Relaxed point defects in Zn4TeSe3 (R3m)

Each is one defect in a periodic cell, named by the atoms that it adds and removes. Nearby atoms may have rearranged, and its site needn't be the most stable one. Unless it was free, the lattice is the bulk crystal's, which may come from another functional.

F in place of one Se atom (FSe20Te7Zn28, charge +1), relaxed in r2SCAN+rVV10:
56
Lattice="-10.1742 -3.5244 0 -8.1393 7.0489 0 -2.0348 -1.1748 -13.2811" pbc="T T T"
Zn -10.167 -1.169 -13.26
Zn -6.084 -1.1 -13.265
Zn -16.26 2.317 -13.276
Zn -12.223 2.303 -13.269
Zn -8.153 2.383 -13.266
Zn -12.222 -4.659 -13.249
Se -16.265 2.336 -10.851
Se -14.245 -1.2 -10.842
Se -10.176 -1.185 -10.841
Se -6.102 -1.177 -10.842
Se -12.22 2.34 -10.844
Se -8.147 2.349 -10.843
Se -10.178 5.877 -10.828
Zn -10.159 -3.531 -10.085
Zn -16.272 -0.006 -10.085
Zn -12.215 -0.009 -10.085
Zn -8.144 0.002 -10.09
Zn -14.241 3.528 -10.069
Zn -10.181 3.527 -10.078
Zn -4.073 -0.024 -10.012
Se -10.176 -3.539 -7.633
Se -12.216 -0.033 -7.639
Se -8.137 -0.018 -7.644
Se -14.251 3.502 -7.607
Se -10.172 3.501 -7.618
Se -6.111 3.487 -7.638
Se -4.072 -0.114 -7.534
Zn -12.222 -2.379 -6.9
Zn -8.144 -2.347 -6.903
Zn -14.259 1.147 -6.902
Zn -10.168 1.149 -6.909
Zn -6.096 1.139 -6.902
Zn -8.134 4.693 -6.908
Zn -12.204 4.561 -6.758
F -12.192 4.114 -4.799
Se -14.234 1.186 -4.451
Se -10.159 1.209 -4.463
Se -12.245 -2.293 -4.434
Se -8.197 -2.342 -4.438
Se -6.113 1.239 -4.439
Se -8.087 4.709 -4.444
Zn -12.2 2.386 -3.788
Zn -10.219 -1.103 -3.64
Zn -16.217 2.36 -3.614
Zn -8.166 2.388 -3.619
Zn -4.09 2.398 -3.584
Zn -6.569 -0.89 -3.457
Zn -9.706 6.161 -3.454
Te -12.208 2.399 -1.138
Te -6.068 -1.179 -0.981
Te -10.183 -1.147 -1.017
Te -16.302 2.376 -1.005
Te -8.134 2.351 -1.011
Te -4.067 2.397 -0.994
Te -10.19 5.856 -0.975
Zn -12.195 0.072 0.001

F in place of one Se atom (FSe20Te7Zn28, charge -1), loosely relaxed in r2SCAN+rVV10:
56
Lattice="-10.1742 -3.5244 0 -8.1393 7.0489 0 -2.0348 -1.1748 -13.2811" pbc="T T T"
Zn -11.745 -4.472 -12.636
Se -14.229 -1.324 -10.867
Se -10.186 -1.183 -10.913
Se -6.234 -1.163 -10.891
Se -16.227 2.3 -10.901
Se -12.248 2.287 -10.893
Se -8.241 2.482 -10.884
Zn -10.482 -3.774 -10.658
F -11.084 5.377 -10.283
Zn -8.254 0.093 -10.151
Zn -12.21 -0.065 -10.142
Zn -16.25 -0.03 -10.148
Zn -14.252 3.524 -10.131
Zn -4.205 -0.146 -10.019
Zn -10.345 3.533 -10.019
Se -10.235 -3.557 -7.935
Se -12.201 -0.027 -7.675
Se -8.151 0.009 -7.692
Se -14.228 3.535 -7.664
Se -6.106 3.536 -7.674
Se -4.081 0.002 -7.597
Se -10.182 3.527 -7.596
Zn -8.22 -2.391 -7.026
Zn -12.146 -2.391 -6.909
Zn -14.223 1.181 -6.907
Zn -10.174 1.165 -6.895
Zn -6.122 1.198 -6.884
Zn -8.14 4.786 -6.919
Zn -12.202 4.716 -6.813
Se -8.122 -2.334 -4.545
Se -14.204 1.195 -4.453
Se -8.123 4.75 -4.452
Se -12.174 -2.354 -4.437
Se -10.141 1.18 -4.449
Se -6.077 1.192 -4.438
Se -12.143 4.74 -4.354
Zn -10.132 -1.169 -3.652
Zn -6.096 -1.169 -3.659
Zn -16.238 2.392 -3.684
Zn -12.165 2.368 -3.655
Zn -8.112 2.398 -3.694
Zn -4.026 2.378 -3.654
Zn -10.091 5.929 -3.451
Te -16.251 2.43 -1.073
Te -8.08 2.397 -1.079
Te -10.084 -1.223 -1.04
Te -6.041 -1.167 -1.041
Te -12.107 2.351 -1.045
Te -4.026 2.389 -1.029
Te -9.903 6.043 -0.784
Zn -8.094 0.063 -0.056
Zn -10.108 3.617 -0.052
Zn -6.062 3.623 -0.053
Zn -12.098 -0.016 -0.032
Zn -3.985 0.009 -0.049
Zn -14.159 3.5 -0.048

F in place of one Se atom (FSe20Te7Zn28, atomic moments summing to 0.5 μB), loosely relaxed in r2SCAN+rVV10:
56
Lattice="-10.1742 -3.5244 0 -8.1393 7.0489 0 -2.0348 -1.1748 -13.2811" pbc="T T T"
Zn -11.948 -4.549 -12.698
Se -14.217 -1.286 -10.858
Se -6.186 -1.18 -10.894
Se -10.185 -1.141 -10.912
Se -16.218 2.282 -10.902
Se -12.244 2.325 -10.892
Se -8.212 2.44 -10.871
F -10.832 5.514 -10.73
Zn -10.206 -3.578 -10.426
Zn -16.256 -0.052 -10.103
Zn -4.153 -0.122 -10.084
Zn -12.219 -0.021 -10.092
Zn -8.196 0.062 -10.111
Zn -14.252 3.531 -10.09
Zn -10.302 3.547 -10.087
Se -10.212 -3.544 -7.861
Se -8.145 0.009 -7.67
Se -4.045 -0.031 -7.664
Se -6.1 3.52 -7.654
Se -10.18 3.556 -7.661
Se -12.212 -0.006 -7.647
Se -14.241 3.534 -7.641
Zn -8.194 -2.368 -6.961
Zn -12.167 -2.369 -6.908
Zn -14.247 1.188 -6.874
Zn -10.175 1.184 -6.898
Zn -6.089 1.17 -6.904
Zn -8.126 4.757 -6.914
Zn -12.205 4.704 -6.824
Se -8.147 -2.348 -4.491
Se -6.084 1.163 -4.46
Se -8.132 4.731 -4.454
Se -12.199 -2.356 -4.444
Se -14.251 1.197 -4.417
Se -10.158 1.159 -4.442
Se -12.158 4.723 -4.376
Zn -6.102 -1.184 -3.665
Zn -12.187 2.353 -3.666
Zn -8.118 2.372 -3.715
Zn -4.057 2.363 -3.666
Zn -10.168 -1.196 -3.632
Zn -16.293 2.388 -3.619
Zn -10.112 5.915 -3.521
Te -12.128 2.347 -1.053
Te -8.102 2.391 -1.09
Te -10.121 -1.223 -0.964
Te -6.056 -1.169 -1.044
Te -16.288 2.408 -0.958
Te -4.035 2.382 -1.038
Te -9.972 6.005 -0.858
Zn -4.007 0.01 -0.056
Zn -8.095 0.064 -0.068
Zn -14.163 3.511 -0.055
Zn -10.128 3.6 -0.056
Zn -12.146 0.007 -0.014
Zn -6.071 3.56 -0.03

F in place of one Se atom (FSe20Te7Zn28, charge +1), relaxed in HSE06:
56
Lattice="-10.1742 -3.5244 0 -8.1393 7.0489 0 -2.0348 -1.1748 -13.2811" pbc="T T T"
Zn -10.164 5.717 -13.131
F -10.157 5.313 -11.168
Se -6.157 -1.176 -10.87
Se -14.24 -1.11 -10.872
Se -10.202 -1.121 -10.885
Se -16.221 2.35 -10.883
Se -12.192 2.367 -10.875
Se -8.121 2.373 -10.881
Zn -10.156 3.555 -10.194
Zn -16.294 0.028 -10.062
Zn -8.179 0.055 -10.079
Zn -14.187 3.531 -10.051
Zn -12.214 0.052 -10.033
Zn -9.739 -3.262 -9.937
Zn -4.502 0.268 -9.923
Se -10.172 3.576 -7.732
Se -10.188 -3.52 -7.617
Se -8.139 0.02 -7.638
Se -4.045 0.009 -7.608
Se -12.207 0.051 -7.614
Se -14.259 3.549 -7.62
Se -6.098 3.53 -7.632
Zn -12.194 -2.275 -6.852
Zn -10.156 1.235 -6.869
Zn -12.199 4.686 -6.863
Zn -8.139 4.681 -6.869
Zn -8.144 -2.311 -6.821
Zn -14.256 1.209 -6.839
Zn -6.11 1.193 -6.835
Se -12.2 -2.345 -4.413
Se -8.146 -2.348 -4.39
Se -14.255 1.186 -4.404
Se -10.173 1.157 -4.414
Se -6.106 1.175 -4.41
Se -12.195 4.7 -4.422
Se -8.147 4.698 -4.429
Zn -6.094 -1.173 -3.661
Zn -12.2 2.352 -3.665
Zn -8.147 2.355 -3.656
Zn -4.065 2.36 -3.669
Zn -10.175 -1.188 -3.577
Zn -16.295 2.353 -3.639
Zn -10.164 5.885 -3.644
Te -4.061 2.327 -1.051
Te -6.09 -1.191 -1.038
Te -16.275 2.318 -1.006
Te -12.203 2.306 -1.043
Te -8.146 2.33 -1.036
Te -10.171 5.848 -1.008
Te -10.172 -1.309 -0.911
Zn -8.139 -0.02 -0.058
Zn -14.226 3.513 -0.052
Zn -12.199 -0.034 -0.038
Zn -4.058 0.001 -0.035
Zn -10.187 3.496 -0.028
Zn -6.088 3.488 -0.034

F in place of one Se atom (FSe20Te7Zn28, atomic moments summing to 0.5 μB), relaxed in HSE06:
56
Lattice="-10.1742 -3.5244 0 -8.1393 7.0489 0 -2.0348 -1.1748 -13.2811" pbc="T T T"
Zn -11.949 -4.558 -12.727
Se -14.222 -1.288 -10.858
Se -6.186 -1.179 -10.889
Se -10.186 -1.139 -10.916
Se -16.221 2.286 -10.898
Se -12.243 2.318 -10.891
Se -8.217 2.447 -10.873
F -10.834 5.502 -10.744
Zn -10.199 -3.569 -10.412
Zn -4.141 -0.126 -10.091
Zn -16.26 -0.049 -10.109
Zn -12.224 -0.026 -10.095
Zn -8.193 0.071 -10.118
Zn -14.249 3.529 -10.093
Zn -10.306 3.544 -10.079
Se -10.206 -3.548 -7.854
Se -8.142 0.002 -7.673
Se -4.044 -0.025 -7.664
Se -6.101 3.52 -7.659
Se -10.187 3.551 -7.65
Se -12.212 -0.003 -7.647
Se -14.244 3.532 -7.64
Zn -12.161 -2.367 -6.906
Zn -8.194 -2.37 -6.949
Zn -14.247 1.185 -6.866
Zn -10.171 1.181 -6.889
Zn -6.092 1.171 -6.9
Zn -8.13 4.75 -6.913
Zn -12.21 4.707 -6.817
Se -8.146 -2.349 -4.478
Se -6.081 1.172 -4.455
Se -8.136 4.729 -4.452
Se -12.188 -2.351 -4.443
Se -14.25 1.197 -4.413
Se -10.156 1.165 -4.435
Se -12.16 4.722 -4.37
Zn -6.102 -1.177 -3.675
Zn -12.188 2.354 -3.672
Zn -8.116 2.372 -3.704
Zn -4.05 2.366 -3.668
Zn -10.159 -1.187 -3.626
Zn -16.292 2.384 -3.622
Zn -10.116 5.917 -3.525
Te -6.061 -1.175 -1.052
Te -12.133 2.346 -1.054
Te -8.102 2.393 -1.086
Te -10.119 -1.235 -0.967
Te -16.295 2.416 -0.969
Te -4.04 2.377 -1.04
Te -9.96 6.011 -0.87
Zn -4.006 0.004 -0.056
Zn -8.1 0.062 -0.072
Zn -14.17 3.51 -0.052
Zn -10.13 3.603 -0.057
Zn -12.146 0.003 -0.018
Zn -6.073 3.568 -0.033

F in place of one Se atom (FSe20Te7Zn28, charge -1), relaxed in HSE06:
56
Lattice="-10.1742 -3.5244 0 -8.1393 7.0489 0 -2.0348 -1.1748 -13.2811" pbc="T T T"
Zn -11.743 -4.466 -12.628
Se -14.231 -1.317 -10.863
Se -10.182 -1.175 -10.913
Se -6.237 -1.167 -10.889
Se -16.228 2.298 -10.889
Se -12.243 2.281 -10.888
Se -8.242 2.487 -10.881
Zn -10.467 -3.758 -10.641
F -11.102 5.372 -10.292
Zn -8.247 0.099 -10.154
Zn -12.211 -0.069 -10.132
Zn -16.253 -0.029 -10.142
Zn -14.25 3.521 -10.131
Zn -4.206 -0.139 -10.026
Zn -10.344 3.539 -10.026
Se -10.224 -3.557 -7.936
Se -12.204 -0.027 -7.667
Se -8.144 0.007 -7.694
Se -14.23 3.535 -7.663
Se -6.11 3.531 -7.674
Se -4.08 0.004 -7.6
Se -10.184 3.523 -7.597
Zn -8.217 -2.39 -7.018
Zn -12.141 -2.394 -6.915
Zn -14.231 1.178 -6.913
Zn -10.173 1.159 -6.888
Zn -6.12 1.198 -6.88
Zn -8.14 4.783 -6.927
Zn -12.205 4.717 -6.809
Se -8.125 -2.339 -4.538
Se -14.207 1.193 -4.459
Se -8.125 4.749 -4.459
Se -12.171 -2.352 -4.446
Se -10.139 1.182 -4.441
Se -6.079 1.191 -4.436
Se -12.135 4.741 -4.348
Zn -10.133 -1.171 -3.658
Zn -6.096 -1.171 -3.671
Zn -16.244 2.387 -3.684
Zn -12.168 2.368 -3.659
Zn -8.108 2.399 -3.693
Zn -4.026 2.374 -3.664
Zn -10.084 5.937 -3.455
Te -16.268 2.437 -1.073
Te -8.083 2.4 -1.079
Te -10.087 -1.238 -1.046
Te -6.042 -1.175 -1.046
Te -12.107 2.347 -1.042
Te -4.033 2.391 -1.035
Te -9.881 6.057 -0.797
Zn -8.102 0.06 -0.059
Zn -12.098 -0.023 -0.033
Zn -3.977 0.006 -0.049
Zn -14.166 3.492 -0.038
Zn -10.106 3.629 -0.048
Zn -6.067 3.628 -0.049

Br in place of one Se atom (BrSe20Te7Zn28, charge +1), relaxed in r2SCAN+rVV10:
56
Lattice="-10.1742 -3.5244 0 -8.1393 7.0489 0 -2.0348 -1.1748 -13.2811" pbc="T T T"
Se -14.243 -1.156 -10.866
Se -10.183 -1.153 -10.874
Se -6.123 -1.195 -10.863
Se -16.258 2.34 -10.867
Se -12.218 2.337 -10.867
Se -8.111 2.344 -10.871
Br -10.166 5.869 -10.873
Zn -16.274 0.014 -10.064
Zn -12.211 0.002 -10.062
Zn -8.144 0.005 -10.081
Zn -14.234 3.519 -10.059
Zn -9.971 -3.404 -10.018
Zn -4.278 0.121 -10.008
Zn -10.165 3.298 -10.014
Se -10.181 -3.531 -7.629
Se -12.21 0.006 -7.633
Se -8.138 -0.005 -7.643
Se -4.063 -0.008 -7.623
Se -14.248 3.524 -7.63
Se -10.168 3.527 -7.625
Se -6.101 3.519 -7.633
Zn -12.205 -2.326 -6.858
Zn -14.246 1.181 -6.853
Zn -10.167 1.168 -6.85
Zn -12.216 4.691 -6.854
Zn -8.139 -2.343 -6.846
Zn -6.109 1.179 -6.845
Zn -8.119 4.696 -6.849
Se -12.203 -2.349 -4.418
Se -8.141 -2.347 -4.41
Se -14.244 1.172 -4.415
Se -10.178 1.178 -4.415
Se -6.103 1.173 -4.411
Se -12.209 4.696 -4.416
Se -8.136 4.7 -4.41
Zn -16.27 2.358 -3.653
Zn -8.14 2.351 -3.652
Zn -4.063 2.353 -3.65
Zn -10.176 5.879 -3.654
Zn -10.172 -1.16 -3.649
Zn -6.1 -1.172 -3.649
Zn -12.213 2.352 -3.643
Te -6.092 -1.171 -1.031
Te -10.172 -1.132 -1.015
Te -16.236 2.335 -1.02
Te -8.132 2.347 -1.032
Te -4.074 2.343 -1.028
Te -12.203 2.353 -1.021
Te -10.206 5.847 -1.022
Zn -10.168 -3.521 -0.216
Zn -12.233 0.008 -0.015
Zn -8.107 0.012 -0.025
Zn -4.072 0.015 -0.014
Zn -10.156 3.506 -0.018
Zn -6.104 3.518 -0.021
Zn -14.218 3.554 -0.017

Br in place of one Se atom (BrSe20Te7Zn28, charge -1), relaxed in r2SCAN+rVV10:
56
Lattice="-10.1742 -3.5244 0 -8.1393 7.0489 0 -2.0348 -1.1748 -13.2811" pbc="T T T"
Zn -10.14 -1.188 -13.265
Zn -6.099 -1.226 -13.256
Zn -8.143 2.333 -13.265
Zn -10.203 5.848 -13.251
Zn -16.291 2.358 -13.139
Se -14.231 -1.091 -10.865
Se -12.13 2.333 -10.896
Se -10.16 -1.205 -10.834
Se -6.079 -1.156 -10.839
Se -8.074 2.315 -10.849
Se -16.196 2.422 -10.763
Se -10.212 5.86 -10.824
Zn -10.147 -3.592 -10.119
Zn -12.179 0.029 -10.106
Zn -8.115 -0.03 -10.089
Zn -16.276 0.108 -10.11
Zn -4.094 0.106 -10.091
Zn -10.1 3.473 -10.076
Zn -13.193 4.077 -9.416
Se -10.375 -3.522 -7.641
Se -8.168 -0.082 -7.62
Se -12.187 0.106 -7.64
Se -4.067 0.162 -7.64
Se -6.112 3.4 -7.646
Se -9.934 3.484 -7.623
Br -14.915 3.17 -7.415
Zn -12.109 4.703 -7.419
Zn -12.292 -2.211 -6.834
Zn -6.153 1.097 -6.837
Zn -10.113 1.206 -6.833
Zn -8.007 4.726 -6.838
Zn -8.533 -2.295 -6.699
Zn -14.304 0.857 -6.716
Se -12.246 4.68 -4.692
Se -12.227 -2.341 -4.393
Se -6.117 1.141 -4.396
Se -10.195 1.17 -4.389
Se -8.143 4.692 -4.401
Se -8.206 -2.345 -4.31
Se -14.266 1.135 -4.324
Zn -6.056 -1.229 -3.692
Zn -12.221 2.436 -3.701
Zn -10.265 5.832 -3.741
Zn -16.314 2.339 -3.584
Zn -8.141 2.34 -3.644
Zn -4.087 2.314 -3.582
Zn -10.223 -1.15 -3.541
Te -12.254 2.391 -1.058
Te -10.183 5.858 -1.094
Te -6.098 -1.218 -1.045
Te -16.274 2.348 -0.966
Te -8.14 2.326 -1.027
Te -4.066 2.315 -0.977
Te -10.191 -1.177 -0.943
Zn -12.226 0.063 -0.002
Zn -10.184 3.525 -0.03

Br in place of one Se atom (BrSe20Te7Zn28, atomic moments summing to 0.6 μB), relaxed in HSE06:
56
Lattice="-10.1742 -3.5244 0 -8.1393 7.0489 0 -2.0348 -1.1748 -13.2811" pbc="T T T"
Zn -12.21 -4.686 -13.273
Zn -14.231 -1.174 -13.275
Zn -10.183 -1.181 -13.271
Zn -6.101 -1.148 -13.271
Zn -16.305 2.343 -13.278
Zn -12.181 2.347 -13.277
Se -16.284 2.349 -10.853
Se -8.132 2.345 -10.858
Se -12.205 2.352 -10.85
Se -14.243 -1.173 -10.85
Se -10.182 -1.175 -10.845
Se -6.111 -1.176 -10.844
Se -10.18 5.872 -10.845
Zn -10.179 -3.521 -10.095
Zn -16.275 0.006 -10.101
Zn -12.21 0.009 -10.101
Zn -8.144 0.005 -10.1
Zn -4.072 0.009 -10.099
Zn -14.249 3.522 -10.1
Zn -10.161 3.526 -10.103
Se -12.213 -0.006 -7.654
Se -8.148 0.004 -7.652
Se -6.103 3.521 -7.655
Se -10.181 -3.523 -7.647
Se -4.079 0.012 -7.64
Se -14.257 3.516 -7.641
Se -10.163 3.517 -7.646
Zn -12.209 4.701 -7.038
Zn -12.203 -2.347 -6.89
Zn -8.151 -2.334 -6.894
Zn -14.237 1.164 -6.898
Zn -10.185 1.169 -6.895
Zn -6.125 1.184 -6.891
Zn -8.126 4.714 -6.893
Se -8.183 -2.379 -4.445
Se -12.248 -2.332 -4.438
Se -14.225 1.158 -4.446
Se -10.144 1.16 -4.442
Se -6.117 1.192 -4.439
Br -12.218 4.68 -4.414
Se -8.107 4.686 -4.441
Zn -10.198 -1.186 -3.674
Zn -16.25 2.334 -3.661
Zn -6.295 -1.086 -3.591
Zn -12.184 2.155 -3.577
Zn -8.136 2.362 -3.643
Zn -4.094 2.353 -3.638
Zn -10 5.964 -3.591
Te -10.179 -1.178 -1.043
Te -6.099 -1.176 -0.998
Te -16.296 2.347 -1.037
Te -8.13 2.335 -1.027
Te -12.208 2.355 -0.994
Te -4.064 2.359 -1.025
Te -10.179 5.873 -0.999
Zn -6.101 3.534 -0.003

Br in place of one Se atom (BrSe20Te7Zn28, charge -1), relaxed in HSE06:
56
Lattice="-10.1742 -3.5244 0 -8.1393 7.0489 0 -2.0348 -1.1748 -13.2811" pbc="T T T"
Zn -12.16 -4.652 -13.236
Zn -12.27 2.384 -13.21
Se -14.256 -1.158 -10.883
Se -10.196 -1.159 -10.869
Se -16.316 2.358 -10.887
Se -8.159 2.363 -10.852
Se -6.138 -1.173 -10.847
Se -12.211 2.339 -10.779
Se -10.169 5.882 -10.802
Zn -10.179 -3.491 -10.08
Zn -16.281 0.016 -10.108
Zn -8.164 0.017 -10.089
Zn -4.089 0.032 -10.125
Zn -14.284 3.51 -10.115
Zn -12.226 -0.016 -10.05
Zn -10.177 3.535 -10.032
Se -4.103 0.036 -7.686
Se -14.329 3.45 -7.684
Se -6.096 3.523 -7.672
Se -10.196 -3.518 -7.643
Se -12.222 -0.064 -7.603
Se -8.182 0.002 -7.645
Se -10.209 3.535 -7.562
Zn -12.329 4.724 -7.1
Zn -8.159 -2.342 -6.86
Zn -6.152 1.186 -6.899
Zn -8.108 4.716 -6.879
Zn -12.222 -2.399 -6.753
Zn -10.224 1.159 -6.791
Zn -14.242 1.118 -6.727
Br -12.842 4.844 -4.686
Se -6.13 1.269 -4.458
Se -7.838 4.731 -4.478
Se -8.285 -2.406 -4.419
Se -10.159 1.044 -4.377
Se -13.917 1.154 -4.361
Se -2.137 0.868 -4.339
Zn -10.363 -1.336 -3.664
Zn -15.951 2.267 -3.739
Zn -8.169 2.416 -3.726
Zn -4.021 2.359 -3.715
Zn -6.544 -0.942 -3.616
Zn -10.015 5.379 -3.484
Zn -10.998 3.168 -3.341
Te -16.286 2.376 -1.079
Te -12.227 2.395 -1.059
Te -8.19 2.418 -1.051
Te -10.191 -1.162 -1.029
Te -6.128 -1.129 -1.04
Te -4.098 2.388 -1.048
Te -10.149 5.932 -0.883
Zn -12.222 0.051 -0.04
Zn -8.163 0.073 -0.027
Zn -4.085 0.068 -0.007
Zn -14.266 3.551 -0.037
Zn -6.132 3.573 -0.018

Ga in place of one Zn atom (GaSe21Te7Zn27, charge +1), loosely relaxed in r2SCAN+rVV10:
56
Lattice="-10.1742 -3.5244 0 -8.1393 7.0489 0 -2.0348 -1.1748 -13.2811" pbc="T T T"
Zn -10.123 -1.163 -13.255
Zn -12.205 2.331 -13.251
Zn -8.154 2.32 -13.255
Zn -14.267 -1.163 -13.249
Zn -6.129 -1.137 -13.246
Zn -16.254 2.38 -13.248
Se -10.175 5.869 -10.903
Se -14.242 -1.175 -10.838
Se -10.173 -1.172 -10.843
Se -6.114 -1.182 -10.835
Se -16.276 2.343 -10.837
Se -12.214 2.346 -10.838
Se -8.136 2.345 -10.844
Zn -10.146 -3.505 -10.084
Zn -16.279 0.002 -10.069
Zn -12.205 0.002 -10.071
Zn -8.142 0.008 -10.062
Zn -4.097 0.017 -10.081
Zn -14.242 3.524 -10.06
Zn -10.171 3.494 -10.08
Se -10.185 -3.531 -7.644
Se -12.213 0.006 -7.63
Se -8.141 -0.001 -7.624
Se -4.059 -0.01 -7.642
Se -14.246 3.522 -7.622
Se -10.175 3.528 -7.639
Se -6.104 3.516 -7.628
Zn -12.207 -2.335 -6.878
Zn -8.147 -2.348 -6.88
Zn -14.25 1.178 -6.86
Zn -10.173 1.178 -6.868
Zn -6.095 1.171 -6.869
Zn -12.21 4.7 -6.86
Zn -8.132 4.7 -6.874
Se -12.217 -2.345 -4.421
Se -8.133 -2.344 -4.423
Se -14.251 1.178 -4.405
Se -10.18 1.172 -4.411
Se -6.101 1.173 -4.418
Se -12.205 4.697 -4.406
Se -8.139 4.69 -4.417
Zn -10.172 -1.179 -3.694
Zn -16.287 2.365 -3.69
Zn -10.164 5.886 -3.69
Zn -6.094 -1.164 -3.649
Zn -8.138 2.341 -3.65
Zn -12.212 2.352 -3.641
Zn -4.076 2.36 -3.645
Te -10.166 -1.164 -1.009
Te -6.089 -1.177 -1.023
Te -16.266 2.34 -1.008
Te -12.21 2.35 -1.012
Te -8.151 2.342 -1.02
Te -4.075 2.358 -1.017
Te -10.2 5.868 -1.011
Ga -10.175 -3.528 -0.055

Ga in place of one Zn atom (GaSe21Te7Zn27, charge -1), relaxed in r2SCAN+rVV10:
56
Lattice="-10.1742 -3.5244 0 -8.1393 7.0489 0 -2.0348 -1.1748 -13.2811" pbc="T T T"
Zn -6.122 -1.092 -13.256
Zn -8.137 2.365 -13.255
Zn -14.241 -1.157 -13.246
Zn -10.168 -1.197 -13.247
Zn -2.069 -1.169 -13.245
Zn -16.333 2.304 -13.211
Zn -12.144 2.313 -13.209
Ga -14.247 3.511 -11.556
Se -10.164 -1.258 -10.817
Se -14.218 -1.133 -10.819
Se -6.143 -0.965 -10.823
Se -16.489 2.228 -10.782
Se -12.009 2.234 -10.779
Se -8.123 2.332 -10.831
Se -10.28 5.874 -10.818
Zn -10.277 -3.589 -10.018
Zn -12.142 -0.054 -10.018
Zn -16.289 -0.05 -10.016
Zn -8.203 0.016 -10.021
Zn -4.117 0.072 -10.019
Zn -10.105 3.536 -10.029
Se -14.255 3.525 -7.843
Se -10.183 -3.533 -7.579
Se -12.223 -0.016 -7.571
Se -8.161 -0.015 -7.577
Se -4.079 -0.013 -7.579
Se -10.187 3.527 -7.585
Se -6.101 3.516 -7.574
Zn -8.042 -2.414 -6.903
Zn -14.245 1.306 -6.905
Zn -12.327 4.636 -6.899
Zn -12.216 -2.36 -6.827
Zn -10.184 1.177 -6.838
Zn -6.114 1.172 -6.847
Zn -8.148 4.689 -6.84
Se -12.229 -2.356 -4.379
Se -8.145 -2.355 -4.429
Se -14.256 1.19 -4.434
Se -10.186 1.167 -4.384
Se -6.11 1.157 -4.399
Se -12.222 4.685 -4.424
Se -8.152 4.687 -4.389
Zn -4.089 2.379 -3.655
Zn -10.176 -1.184 -3.636
Zn -6.109 -1.194 -3.624
Zn -8.137 2.339 -3.636
Zn -16.286 2.357 -3.644
Zn -12.226 2.351 -3.611
Zn -10.192 5.863 -3.618
Te -10.184 -1.178 -1.001
Te -6.108 -1.204 -0.999
Te -8.115 2.316 -1.018
Te -16.325 2.353 -1.024
Te -12.205 2.358 -0.993
Te -4.067 2.396 -1.04
Te -10.196 5.856 -0.991

Ga in place of one Zn atom (GaSe21Te7Zn27, atomic moments summing to 0.6 μB), relaxed in r2SCAN+rVV10:
56
Lattice="-10.1742 -3.5244 0 -8.1393 7.0489 0 -2.0348 -1.1748 -13.2811" pbc="T T T"
Zn -6.097 -1.163 -13.279
Ga -10.166 5.807 -13.173
Se -14.244 -1.165 -10.852
Se -10.174 -1.176 -10.852
Se -6.103 -1.168 -10.851
Se -16.294 2.354 -10.856
Se -12.201 2.37 -10.852
Se -8.145 2.362 -10.863
Se -10.186 5.914 -10.589
Zn -16.282 0.011 -10.086
Zn -12.199 0.019 -10.095
Zn -8.143 0.013 -10.089
Zn -14.251 3.529 -10.093
Zn -10.14 -3.491 -10.011
Zn -4.115 0.045 -10.008
Zn -10.164 3.521 -10.033
Se -12.194 -0.008 -7.657
Se -14.247 3.517 -7.653
Se -10.147 -3.51 -7.581
Se -8.141 0.007 -7.642
Se -4.1 0.013 -7.579
Se -10.172 3.503 -7.602
Se -6.105 3.525 -7.642
Zn -12.209 -2.341 -6.879
Zn -8.11 -2.328 -6.852
Zn -14.225 1.167 -6.904
Zn -10.172 1.165 -6.855
Zn -12.216 4.694 -6.888
Zn -8.133 4.702 -6.874
Zn -6.125 1.193 -6.84
Se -14.214 1.15 -4.467
Se -12.212 -2.35 -4.433
Se -8.13 -2.348 -4.414
Se -10.175 1.177 -4.415
Se -6.112 1.179 -4.4
Se -12.236 4.679 -4.448
Se -8.136 4.693 -4.431
Zn -10.176 -1.177 -3.673
Zn -16.246 2.334 -3.721
Zn -10.191 5.864 -3.719
Zn -6.098 -1.171 -3.641
Zn -12.213 2.345 -3.645
Zn -8.143 2.357 -3.639
Zn -4.063 2.352 -3.648
Te -16.246 2.341 -1.113
Te -10.21 5.863 -1.101
Te -10.177 -1.208 -1.043
Te -6.102 -1.177 -1.014
Te -12.208 2.341 -1.015
Te -8.151 2.341 -1.011
Te -4.08 2.353 -1.02
Zn -12.203 -0.013 0.001
Zn -8.144 -0.014 0
Zn -14.248 3.523 -0.004
Zn -10.177 3.543 -0.001
Zn -6.113 3.548 -0.013

Ga in place of one Zn atom (GaSe21Te7Zn27, charge +1), relaxed in HSE06:
56
Lattice="-10.1742 -3.5244 0 -8.1393 7.0489 0 -2.0348 -1.1748 -13.2811" pbc="T T T"
Zn -10.127 -1.168 -13.251
Zn -8.159 2.321 -13.251
Zn -14.263 -1.164 -13.248
Zn -6.124 -1.134 -13.249
Zn -12.206 2.331 -13.249
Zn -16.254 2.371 -13.245
Se -10.173 5.87 -10.895
Se -14.241 -1.174 -10.832
Se -10.177 -1.173 -10.833
Se -6.111 -1.181 -10.832
Se -16.274 2.34 -10.83
Se -12.217 2.346 -10.831
Se -8.135 2.343 -10.833
Zn -10.144 -3.507 -10.081
Zn -16.276 -0.001 -10.064
Zn -12.208 0.005 -10.062
Zn -8.14 0.003 -10.062
Zn -4.096 0.016 -10.081
Zn -14.243 3.527 -10.06
Zn -10.173 3.494 -10.08
Se -10.185 -3.533 -7.64
Se -12.211 0.005 -7.619
Se -8.141 -0.001 -7.622
Se -4.061 -0.009 -7.641
Se -14.246 3.523 -7.618
Se -10.176 3.531 -7.639
Se -6.101 3.519 -7.622
Zn -12.209 -2.34 -6.881
Zn -8.145 -2.347 -6.882
Zn -14.246 1.18 -6.861
Zn -10.172 1.184 -6.871
Zn -6.097 1.172 -6.875
Zn -12.209 4.702 -6.866
Zn -8.133 4.698 -6.879
Se -12.217 -2.344 -4.42
Se -8.136 -2.347 -4.42
Se -14.251 1.181 -4.402
Se -10.178 1.173 -4.408
Se -6.101 1.173 -4.42
Se -12.201 4.699 -4.407
Se -8.143 4.692 -4.419
Zn -10.173 -1.18 -3.7
Zn -6.095 -1.164 -3.661
Zn -8.134 2.344 -3.659
Zn -16.293 2.362 -3.696
Zn -4.078 2.36 -3.654
Zn -10.162 5.89 -3.697
Zn -12.21 2.355 -3.648
Te -10.167 -1.16 -1.016
Te -6.086 -1.183 -1.028
Te -16.264 2.338 -1.014
Te -12.211 2.346 -1.017
Te -8.154 2.336 -1.027
Te -4.077 2.366 -1.023
Te -10.2 5.867 -1.017
Ga -10.173 -3.521 -0.041
